Relaxed surfaces of GeSb2Te4 (R3m)

Miller indices refer to the conventional cell with roughly a = 4.3 Å, c = 41.7 Å. A slab's termination, or an adsorbate's site, needn't be the most stable one. Unless it was free, the lattice is the bulk crystal's, which may come from another functional.

A (0001) slab (1 Ge, 2 Sb and 4 Te atoms), relaxed in r2SCAN+D4 with the first 3 atoms held:
7
Lattice="4.2474 0 0 -2.1237 3.6784 0 0 0 25.3379" pbc="T T F"
Te 2.124 1.226 10.871
Sb 0 0 12.842
Te 0 2.452 14.574
Te 0 0 7.156
Sb 0 2.452 8.859
Ge 2.124 1.226 16.813
Te 0 0 18.195

A (11-20) slab (5 Ge, 10 Sb and 20 Te atoms), relaxed in r2SCAN+D4:
35
Lattice="7.3567 0 0 2.4522 14.1185 0 0 0 22.7748" pbc="T T F"
Te 4.646 4.638 7.097
Te 2.369 8.197 7.068
Sb 5.157 10.261 7.104
Te 7.471 11.795 7.058
Sb 6.989 6.105 7.207
Te 2.567 1.169 7.333
Ge 2.751 14.002 7.399
Sb 8.697 9.998 9.005
Sb 3.417 6.313 9.108
Te 6.041 8.236 9.059
Te 3.745 11.876 9.1
Te 1.048 4.496 9.177
Te 6.258 1.271 9.334
Ge 6.313 13.966 9.341
Te 2.581 1.281 11.387
Te 4.737 4.528 11.387
Sb 7.158 5.968 11.387
Te 2.411 8.239 11.387
Sb 5.012 10.297 11.387
Te 7.284 11.877 11.387
Ge 2.61 14.054 11.387
Te 6.258 1.271 13.44
Ge 6.313 13.966 13.433
Te 1.048 4.496 13.598
Sb 3.417 6.313 13.667
Te 6.041 8.236 13.716
Te 3.745 11.876 13.675
Sb 8.697 9.998 13.769
Te 2.567 1.169 15.442
Ge 2.751 14.002 15.375
Sb 6.989 6.105 15.568
Te 4.646 4.638 15.678
Te 2.369 8.197 15.707
Sb 5.157 10.261 15.671
Te 7.471 11.795 15.717

A (1 0 -1 10) slab (4 Ge, 8 Sb and 16 Te atoms), relaxed in r2SCAN+D4 with the first 11 atoms held:
28
Lattice="4.2474 0 0 0 18.6994 0 0 0 24.3181" pbc="T T F"
Te 2.124 1.722 10.452
Sb 0 18.31 10.662
Te 2.124 16.018 11.028
Sb 0 13.682 11.433
Te 2.124 11.593 11.624
Ge 2.124 6.62 12.694
Te 0 8.478 12.705
Te 0 4.134 13.23
Sb 2.124 2.023 13.439
Te 0 18.43 13.806
Sb 2.124 16.094 14.21
Te 0 3.619 7.413
Ge 2.124 1.798 7.648
Te 0 17.919 7.825
Sb 2.124 15.644 8.138
Te 0 13.539 8.261
Te 0 9.094 8.782
Sb 2.124 11.006 8.782
Te 2.124 6.185 9.939
Ge 0 4.381 10.032
Te 0 13.999 14.389
Ge 0 9.176 15.323
Te 2.124 10.891 15.363
Te 2.124 6.753 16.047
Sb 0 4.815 16.055
Te 2.124 2.192 16.409
Sb 0 0.026 16.765
Te 2.124 16.533 17.004

A (10-17) slab (4 Ge, 8 Sb and 16 Te atoms), relaxed in r2SCAN+D4 with the first 14 atoms held:
28
Lattice="4.2474 0 0 -2.1237 16.5226 0 0 0 24.2515" pbc="T T F"
Te 0 1.238 10.283
Sb 2.124 3.33 10.447
Te 0 5.701 10.44
Sb 2.124 8.022 10.464
Ge 2.124 12.679 10.503
Te 0 10.138 10.613
Te 0 14.509 10.825
Te 2.124 3.149 13.426
Sb 0 5.241 13.59
Te 2.124 7.611 13.583
Sb 0 9.932 13.607
Ge 0 14.59 13.646
Te 2.124 12.049 13.756
Te 2.124 16.42 13.968
Te 0 15.717 7.094
Te 2.124 3.702 7.278
Sb 0.001 1.08 7.39
Sb 0.001 5.78 7.507
Te 2.124 8.086 7.614
Ge -0.001 10.597 7.835
Te 2.124 12.443 7.79
Te 0.003 5.22 16.439
Sb 2.13 7.401 16.514
Te 0.003 9.639 16.546
Ge -0.007 0.203 16.66
Sb 2.125 12.264 16.651
Te 2.118 1.928 16.768
Te 0.003 14.186 16.927

A (10-17) slab (4 Ge, 8 Sb and 16 Te atoms), relaxed in r2SCAN+D4 with the first 14 atoms held:
28
Lattice="4.2474 0 0 -2.1237 16.5226 0 0 0 24.2515" pbc="T T F"
Te 0 1.238 10.283
Sb 2.124 3.33 10.447
Te 0 5.701 10.44
Sb 2.124 8.022 10.464
Ge 2.124 12.679 10.503
Te 0 10.138 10.613
Te 0 14.509 10.825
Te 2.124 3.149 13.426
Sb 0 5.241 13.59
Te 2.124 7.611 13.583
Sb 0 9.932 13.607
Ge 0 14.59 13.646
Te 2.124 12.049 13.756
Te 2.124 16.42 13.968
Te 0 15.714 7.105
Te 2.124 3.697 7.279
Sb 0.001 1.082 7.388
Sb 0.001 5.787 7.51
Te 2.124 8.085 7.599
Ge 0 10.59 7.831
Te 2.124 12.444 7.797
Te -0.001 5.205 16.438
Sb 2.124 7.389 16.54
Te 0 9.618 16.549
Ge 0 0.175 16.662
Sb 2.124 12.239 16.651
Te 2.123 1.882 16.851
Te 0.001 14.166 16.936
